Relaxed crystal structures

Nd3Co11B4 (P6/mmm), relaxed in r2SCAN:
{"group": "P6/mmm", "cell": {"a": 5.13, "c": 9.664}, "sites": [["Nd", "1a", 0, 0, 0], ["Nd", "2e", 0, 0, 0.344], ["Co", "2c", "1/3", "2/3", 0], ["Co", "3g", 0.5, 0, 0.5], ["Co", "6i", 0.5, 0, 0.2015], ["B", "4h", "1/3", "2/3", 0.3517]]}

NdFeRh3B (P6/mmm), relaxed in r2SCAN:
{"group": "P6/mmm", "cell": {"a": 5.469, "c": 7.037}, "sites": [["Nd", "1a", 0, 0, 0], ["Nd", "1b", 0, 0, 0.5], ["Fe", "2c", "1/3", "2/3", 0], ["Rh", "6i", 0.5, 0, 0.2895], ["B", "2d", "1/3", "2/3", 0.5]]}

NdMnRh3B (P6/mmm), relaxed in r2SCAN:
{"group": "P6/mmm", "cell": {"a": 5.487, "c": 7.129}, "sites": [["Nd", "1a", 0, 0, 0], ["Nd", "1b", 0, 0, 0.5], ["Mn", "2c", "1/3", "2/3", 0], ["Rh", "6i", 0.5, 0, 0.2943], ["B", "2d", "1/3", "2/3", 0.5]]}

NdMnIr3B (P6/mmm), relaxed in r2SCAN:
{"group": "P6/mmm", "cell": {"a": 5.494, "c": 7.171}, "sites": [["Nd", "1a", 0, 0, 0], ["Nd", "1b", 0, 0, 0.5], ["Mn", "2c", "1/3", "2/3", 0], ["Ir", "6i", 0.5, 0, 0.2898], ["B", "2d", "1/3", "2/3", 0.5]]}

NdMnNi3B (P6/mmm), relaxed in r2SCAN:
{"group": "P6/mmm", "cell": {"a": 5.198, "c": 6.882}, "sites": [["Nd", "1a", 0, 0, 0], ["Nd", "1b", 0, 0, 0.5], ["Mn", "2c", "1/3", "2/3", 0], ["Ni", "6i", 0.5, 0, 0.2994], ["B", "2d", "1/3", "2/3", 0.5]]}

NdMnCo3B (P6/mmm), relaxed in r2SCAN:
{"group": "P6/mmm", "cell": {"a": 5.18, "c": 6.93}, "sites": [["Nd", "1a", 0, 0, 0], ["Nd", "1b", 0, 0, 0.5], ["Mn", "2c", "1/3", "2/3", 0], ["Co", "6i", 0.5, 0, 0.2956], ["B", "2d", "1/3", "2/3", 0.5]]}

Nd3Mn4Rh9B2 (P6/mmm), relaxed in r2SCAN:
{"group": "P6/mmm", "cell": {"a": 5.486, "c": 11.124}, "sites": [["Nd", "1a", 0, 0, 0], ["Nd", "2e", 0, 0, 0.3292], ["Mn", "4h", "1/3", "2/3", 0.3173], ["Rh", "3g", 0.5, 0, 0.5], ["Rh", "6i", 0.5, 0, 0.1313], ["B", "2c", "1/3", "2/3", 0]]}

NdMnPt3B (P6/mmm), relaxed in r2SCAN:
{"group": "P6/mmm", "cell": {"a": 5.547, "c": 7.372}, "sites": [["Nd", "1a", 0, 0, 0], ["Nd", "1b", 0, 0, 0.5], ["Mn", "2c", "1/3", "2/3", 0], ["Pt", "6i", 0.5, 0, 0.2938], ["B", "2d", "1/3", "2/3", 0.5]]}

NdFeNi3B (P6/mmm), relaxed in r2SCAN:
{"group": "P6/mmm", "cell": {"a": 5.124, "c": 6.87}, "sites": [["Nd", "1a", 0, 0, 0], ["Nd", "1b", 0, 0, 0.5], ["Fe", "2c", "1/3", "2/3", 0], ["Ni", "6i", 0.5, 0, 0.2945], ["B", "2d", "1/3", "2/3", 0.5]]}

Nd3Fe2Ni9B4 (P6/mmm), relaxed in r2SCAN:
{"group": "P6/mmm", "cell": {"a": 5.093, "c": 9.992}, "sites": [["Nd", "1a", 0, 0, 0], ["Nd", "2e", 0, 0, 0.3384], ["Fe", "2c", "1/3", "2/3", 0], ["Ni", "3g", 0.5, 0, 0.5], ["Ni", "6i", 0.5, 0, 0.2035], ["B", "4h", "1/3", "2/3", 0.3495]]}

Nd5Fe4Ni15B6 (P6/mmm), relaxed in r2SCAN:
{"group": "P6/mmm", "cell": {"a": 5.126, "c": 16.76}, "sites": [["Nd", "2e", 0, 0, 0.1067], ["Nd", "2e", 0, 0, 0.3116], ["Nd", "1b", 0, 0, 0.5], ["Fe", "4h", "1/3", "2/3", 0.1158], ["Ni", "3f", 0.5, 0, 0], ["Ni", "6i", 0.5, 0, 0.236], ["Ni", "6i", 0.5, 0, 0.4085], ["B", "4h", "1/3", "2/3", 0.3215], ["B", "2d", "1/3", "2/3", 0.5]]}

NdFeNi3B (Cmmm), relaxed in r2SCAN:
{"group": "Cmmm", "cell": {"a": 5.146, "b": 8.727, "c": 6.949}, "sites": [["Nd", "2a", 0, 0, 0], ["Nd", "2d", 0, 0, 0.5], ["Ni", "4i", 0, 0.3337, 0], ["Fe", "4l", 0, 0.5, 0.2802], ["Ni", "8m", 0.25, 0.25, 0.2921], ["B", "4j", 0, 0.3339, 0.5]]}

NdFeNi3B (P6/mmm), relaxed in r2SCAN:
{"group": "P6/mmm", "cell": {"a": 5.11, "c": 13.794}, "sites": [["Nd", "2e", 0, 0, 0.1304], ["Nd", "2e", 0, 0, 0.3823], ["Fe", "4h", "1/3", "2/3", 0.1412], ["Ni", "3f", 0.5, 0, 0], ["Ni", "6i", 0.5, 0, 0.2867], ["Ni", "3g", 0.5, 0, 0.5], ["B", "4h", "1/3", "2/3", 0.3918]]}
